Relaxed structures: Cs3TeO3F3

In Cs3TeO3F3, one O atom in 9 was replaced by N, S or Cl. All runs used one cell of 30 atoms, in which the atoms and the lattice relaxed.

N substituting for O in Cs3TeO3F3 (R3), 1 in 9, spin-polarized, relaxed in HSE06:
30
Lattice="-6.8078 -0.024 0.0175 3.3831 -5.8892 0.0059 -0.0427 -0.0414 16.6268" pbc="T T T"
F 0.169 -5.397 0.143
F 1.068 -3.042 0.136
Cs -0.049 -0.025 0.091
F -1.424 -3.444 0.152
Te -0.058 -3.958 1.538
O -1.332 -4.996 2.343
O 1.486 -4.544 2.325
O -0.311 -2.329 2.331
Cs -3.443 -2.008 2.76
Cs -0.032 -0.021 4.026
Cs -0.041 -3.951 5.593
F -3.199 -3.436 5.66
F -4.791 -1.482 5.66
F -2.303 -1.078 5.657
Te -3.43 -1.998 7.053
O -4.709 -3.037 7.849
O -1.889 -2.583 7.847
O -3.691 -0.37 7.847
Cs -6.825 -0.046 8.28
Cs -0.012 -3.953 9.548
F -2.331 -4.977 11.141
Cs -3.417 -1.975 11.086
F 2.026 -5.375 11.182
F 0.231 -1.491 11.208
Te -3.369 -5.898 12.586
O -5.136 -0.524 13.276
O -3.68 -4.287 13.403
N -1.237 -1.083 13.51
Cs -0.034 -3.991 13.852
Cs -3.538 -2.042 15.15

N substituting for O in Cs3TeO3F3 (R3), 1 in 9, spin-polarized, relaxed in PBEsol:
30
Lattice="-6.7417 -0.0179 0.0164 3.3553 -5.8347 0.002 -0.0403 -0.029 16.3428" pbc="T T T"
F 0.198 -5.362 0.096
F -1.44 -3.406 0.11
F 1.077 -2.967 0.098
Cs -0.047 -0.014 0.064
Te -0.052 -3.914 1.513
O -1.327 -4.978 2.321
O 1.513 -4.492 2.306
O -0.325 -2.273 2.317
Cs -3.408 -1.979 2.717
Cs -0.03 -0.015 3.966
Cs -0.036 -3.909 5.484
F -3.144 -3.425 5.527
F -4.778 -1.463 5.527
F -2.262 -1.028 5.527
Te -3.395 -1.972 6.938
O -4.679 -3.032 7.738
O -1.835 -2.551 7.74
O -3.672 -0.331 7.741
Cs -0.019 -0.016 8.133
Cs -0.011 -3.912 9.4
F -2.296 -4.853 10.946
Cs -3.379 -1.949 10.874
F 1.968 -5.332 10.959
F 0.286 -1.482 10.951
Te -3.336 -5.848 12.378
O -5.052 -0.513 13.081
O -3.694 -4.24 13.23
N -1.225 -1.13 13.298
Cs -0.036 -3.92 13.623
Cs -3.491 -2.003 14.905

N substituting for O in Cs3TeO3F3 (R3), 1 in 9, spin-polarized, relaxed in r2SCAN:
30
Lattice="-6.778 -0.0221 0.0168 3.3698 -5.8567 0.001 -0.0412 -0.0267 16.4743" pbc="T T T"
F 0.135 -5.379 0.124
F -1.412 -3.379 0.13
F 1.095 -3.041 0.118
Cs -0.044 -0.014 0.066
Te -0.058 -3.93 1.525
O -1.365 -4.937 2.332
O 1.474 -4.561 2.317
O -0.268 -2.289 2.321
Cs -3.428 -1.988 2.725
Cs -0.032 -0.016 4.019
Cs -0.04 -3.925 5.513
F -3.221 -3.431 5.592
F -4.764 -1.427 5.587
F -2.257 -1.092 5.587
Te -3.415 -1.98 6.989
O -4.73 -2.984 7.788
O -1.887 -2.612 7.789
O -3.63 -0.339 7.785
Cs -6.796 -0.037 8.197
Cs -0.012 -3.926 9.488
Cs -3.404 -1.967 10.949
F -2.287 -4.941 11.03
F 2.023 -5.298 11.059
F 0.214 -1.483 11.077
Te -3.351 -5.861 12.47
O -5.109 -0.558 13.167
O -3.635 -4.243 13.303
N -1.262 -1.06 13.394
Cs -0.029 -3.952 13.709
Cs -3.522 -2.016 15.046

S substituting for O in Cs3TeO3F3 (R3), 1 in 9, relaxed in HSE06:
30
Lattice="-6.8798 -0.0861 0.094 3.3649 -5.8798 0.0087 -0.2295 -0.1558 16.952" pbc="T T T"
F -1.582 -3.461 0.314
F 0.951 -3.264 0.28
F -0.155 -5.549 0.357
Cs -0.202 -0.088 0.421
Te -0.252 -4.052 1.704
O 1.241 -4.738 2.513
O -0.371 -2.39 2.465
O -1.599 -4.957 2.555
Cs -3.585 -2.101 2.92
Cs -0.134 -0.08 4.209
Cs -0.164 -4.006 5.731
F -4.924 -1.607 5.824
F -2.435 -1.191 5.757
F -3.321 -3.55 5.873
Te -3.533 -2.059 7.215
O -3.785 -0.398 7.942
O -1.972 -2.605 7.998
O -4.796 -3.069 8.075
Cs -3.551 -6.024 8.44
Cs -0.057 -3.976 9.701
F -2.373 -5.223 11.12
Cs -3.453 -2.065 11.209
F -0.027 -1.463 11.324
F 2.02 -5.219 11.417
Te -3.368 -5.899 12.718
O -5.168 -0.749 13.307
O -3.286 -4.207 13.404
S -1.39 -0.933 14.033
Cs -0.354 -4.217 14.291
Cs -4.038 -2.344 15.473

S substituting for O in Cs3TeO3F3 (R3), 1 in 9, relaxed in PBEsol:
30
Lattice="-6.7912 -0.0828 0.0925 3.3237 -5.8216 0.0106 -0.2264 -0.1598 16.6875" pbc="T T T"
F 0.941 -3.157 0.236
F -0.072 -5.522 0.322
F -1.615 -3.476 0.266
Cs -0.198 -0.076 0.398
Te -0.245 -4.004 1.679
O -0.441 -2.329 2.436
O -1.562 -4.976 2.541
O 1.294 -4.619 2.5
Cs -3.561 -2.092 2.887
Cs -0.136 -0.081 4.146
Cs -0.157 -3.966 5.634
F -2.398 -1.148 5.62
F -4.911 -1.608 5.705
F -3.259 -3.549 5.75
Te -3.487 -2.038 7.106
O -3.758 -0.362 7.835
O -1.899 -2.568 7.886
O -4.745 -3.071 7.984
Cs -3.51 -5.964 8.329
Cs -0.055 -3.937 9.557
F -2.308 -5.126 10.946
Cs -3.416 -2.065 11.031
F -0.005 -1.471 11.097
F 1.963 -5.154 11.219
Te -3.326 -5.849 12.541
O -5.071 -0.765 13.135
O -3.263 -4.151 13.262
S -1.419 -0.99 13.813
Cs -0.314 -4.188 14.071
Cs -3.979 -2.312 15.279

S substituting for O in Cs3TeO3F3 (R3), 1 in 9, relaxed in r2SCAN:
30
Lattice="-6.8376 -0.0788 0.09 3.3502 -5.8546 0.0074 -0.2204 -0.147 16.7942" pbc="T T T"
F -0.159 -5.526 0.33
F -1.571 -3.412 0.293
F 0.975 -3.243 0.259
Cs -0.18 -0.071 0.395
Te -0.24 -4.024 1.688
O -1.601 -4.919 2.543
O 1.252 -4.729 2.498
O -0.338 -2.356 2.455
Cs -3.574 -2.085 2.887
Cs -0.135 -0.075 4.191
Cs -0.154 -3.983 5.662
F -4.888 -1.546 5.75
F -2.382 -1.191 5.697
F -3.33 -3.534 5.787
Te -3.512 -2.047 7.149
O -1.964 -2.645 7.936
O -3.723 -0.381 7.895
O -4.81 -3.036 7.995
Cs -3.538 -5.991 8.358
Cs -0.052 -3.954 9.643
F -2.327 -5.173 11.017
Cs -3.441 -2.06 11.065
F -0.011 -1.455 11.184
F 2.015 -5.18 11.289
Te -3.339 -5.869 12.605
O -5.124 -0.757 13.201
O -3.27 -4.178 13.312
S -1.41 -0.961 13.887
Cs -0.302 -4.187 14.138
Cs -4.001 -2.317 15.38

Cl substituting for O in Cs3TeO3F3 (R3), 1 in 9, spin-polarized, relaxed in HSE06:
30
Lattice="-6.7603 -0.0931 0.107 3.2981 -5.7824 -0.0087 -0.2522 -0.1172 17.9321" pbc="T T T"
F 0.883 -3.311 0.493
F -0.345 -5.55 0.637
F -1.669 -3.369 0.625
Cs -0.224 -0.119 0.704
Te -0.309 -4.027 1.943
O 1.165 -4.779 2.73
O -0.309 -2.365 2.718
O -1.667 -4.847 2.868
Cs -3.618 -2.119 2.997
Cs -0.205 -0.139 4.545
F -2.695 -1.32 5.828
Cs -0.268 -3.983 5.855
F -3.49 -3.638 6.455
F -5.088 -1.682 6.518
Te -3.413 -1.973 7.591
O -1.704 -2.423 8.061
O -3.524 -0.234 8.148
Cs -3.423 -5.852 8.795
O -4.405 -2.841 8.86
Cs -0.013 -3.817 9.969
F -2.336 -5.187 11.635
Cs -3.367 -1.942 11.728
F 1.744 -5.086 12.042
F -0.134 -1.677 12.053
Te -3.246 -5.726 13.308
O -3.159 -4.011 13.966
O -4.993 -0.681 13.975
Cs -0.076 -3.889 14.239
Cl -1.28 -0.758 15.38
Cs -3.995 -2.288 16.408

Cl substituting for O in Cs3TeO3F3 (R3), 1 in 9, spin-polarized, relaxed in PBEsol:
30
Lattice="-6.6624 -0.0875 0.1038 3.2542 -5.7186 -0.0163 -0.2453 -0.09 17.6205" pbc="T T T"
F 0.906 -3.273 0.415
F -1.683 -3.311 0.548
F -0.354 -5.538 0.56
Cs -0.228 -0.129 0.657
Te -0.31 -3.993 1.881
O 1.171 -4.763 2.678
O -0.297 -2.318 2.669
O -1.689 -4.811 2.811
Cs -3.582 -2.111 2.917
Cs -0.206 -0.154 4.492
F -2.698 -1.262 5.642
Cs -0.257 -3.942 5.71
F -3.447 -3.62 6.315
F -5.082 -1.657 6.438
Te -3.344 -1.93 7.459
O -1.595 -2.361 7.861
O -3.454 -0.174 8.022
Cs -3.346 -5.754 8.686
O -4.284 -2.814 8.78
Cs -0.006 -3.738 9.797
F -2.205 -5.044 11.437
Cs -3.3 -1.879 11.568
F 1.693 -4.988 11.819
F -0.122 -1.658 11.832
Te -3.188 -5.628 13.11
O -3.125 -3.903 13.805
O -4.892 -0.666 13.821
Cs -0.058 -3.811 13.978
Cl -1.315 -0.757 15.058
Cs -3.965 -2.254 16.158

Cl substituting for O in Cs3TeO3F3 (R3), 1 in 9, spin-polarized, relaxed in r2SCAN:
30
Lattice="-6.7044 -0.0863 0.1033 3.2762 -5.7584 -0.0176 -0.2439 -0.0851 17.7293" pbc="T T T"
F 0.892 -3.305 0.452
F -0.357 -5.549 0.584
F -1.674 -3.342 0.577
Cs -0.239 -0.136 0.664
Te -0.318 -4.023 1.904
O 1.154 -4.791 2.697
O -0.305 -2.359 2.691
O -1.69 -4.84 2.823
Cs -3.618 -2.131 2.967
Cs -0.211 -0.153 4.539
F -2.702 -1.273 5.719
Cs -0.244 -3.969 5.759
F -3.487 -3.606 6.334
F -5.082 -1.641 6.464
Te -3.38 -1.953 7.498
O -1.655 -2.411 7.923
O -3.471 -0.215 8.087
Cs -3.389 -5.81 8.775
O -4.35 -2.837 8.782
Cs -0.022 -3.775 9.856
F -2.191 -5.052 11.554
Cs -3.319 -1.884 11.599
F 1.804 -4.993 11.812
F -0.038 -1.596 11.824
Te -3.19 -5.652 13.176
O -3.149 -3.942 13.872
O -4.934 -0.653 13.891
Cs -0.021 -3.814 14.007
Cl -1.349 -0.779 15.149
Cs -4.013 -2.273 16.309
